Relaxed surfaces of C2BeSi2 (P3m1)

Miller indices refer to the conventional cell with roughly a = 3.1 Å, c = 6.3 Å. A slab's termination, or an adsorbate's site, needn't be the most stable one. Unless it was free, the lattice is the bulk crystal's, which may come from another functional.

A (01-12) slab (6 Be, 12 C and 12 Si atoms), relaxed in r2SCAN with the first 10 atoms held:
30
Lattice="3.0289 0 0 0 8.3996 0 0 0 25.0449" pbc="T T F"
C 0 6.556 10.957
Si 1.514 7.543 11.288
Si 0 2.653 11.839
C 1.514 3.832 12.016
Be 0 5.203 12.039
C 1.514 8.195 13.006
Si 0 0.781 13.336
Si 1.514 4.292 13.888
C 0 5.471 14.064
Be 1.514 6.841 14.088
C 0 3.085 6.797
Be 0 1.494 7.204
Si 1.514 3.751 7.358
Si 0 7.683 7.796
C 1.514 0.4 7.93
C 1.514 4.809 8.866
Si 0 5.751 9.246
Si 1.514 1.041 9.765
Be 1.514 3.44 9.987
C 0 2.172 10.064
C 0 1.449 15.085
Si 1.514 2.432 15.436
Si 0 5.951 15.908
C 1.514 7.051 16.054
Be 0 0.072 16.174
C 1.514 3.075 17.265
Si 0 4.121 17.384
C 0 0.346 17.986
Be 1.514 1.463 18.002
Si 1.514 7.592 17.955

A (0001) slab (2 Be, 4 C and 4 Si atoms), relaxed in r2SCAN with the first 4 atoms held:
10
Lattice="3.0289 0 0 -1.5144 2.6231 0 0 0 24.4425" pbc="T T F"
C 1.514 0.874 10.459
Si 0 0 11.023
Si 0 0 13.42
C 0 1.749 14.23
Si 0 0 6.882
C 0 1.749 7.736
Be 1.514 0.874 8.711
Be 1.514 0.874 15.295
Si 0 0 17.176
C 1.514 0.874 17.186

A (01-13) slab (7 Be, 14 C and 14 Si atoms), relaxed in r2SCAN with the first 15 atoms held:
35
Lattice="3.0289 0 0 -1.5144 10.2448 0 0 0 25.4421" pbc="T T F"
C 0 7.166 10.219
Si 1.514 8.199 10.346
Be 0 6.057 11.55
C 1.514 4.709 11.801
Si 0 3.519 11.864
C 1.514 9.181 11.899
Si 0 10.214 12.026
Be 1.514 8.072 13.23
Si 1.514 5.534 13.543
C 0 6.724 13.481
C 1.514 0.951 13.578
Si 0 1.984 13.705
Be 0 10.087 14.909
Si 0 7.548 15.223
C 1.514 8.739 15.16
C 0 2.975 6.793
Si 1.514 3.722 7.176
Be 0 1.47 7.499
C 1.514 0.581 8.405
C 1.514 5.122 8.418
Si 1.514 9.649 8.447
Si 0 5.97 8.876
Be 1.514 3.878 9.855
Si 1.514 1.501 10.087
C 0 2.73 10.19
C 0 2.979 15.297
Si 1.514 4.035 15.436
Be 0 1.748 16.57
C 1.514 0.399 16.875
Si 0 6.109 17.033
Si 1.514 9.405 16.977
C 1.514 5.069 17.085
Be 1.514 3.671 18.114
C 0 2.537 18.311
Si 1.514 1.467 18.446
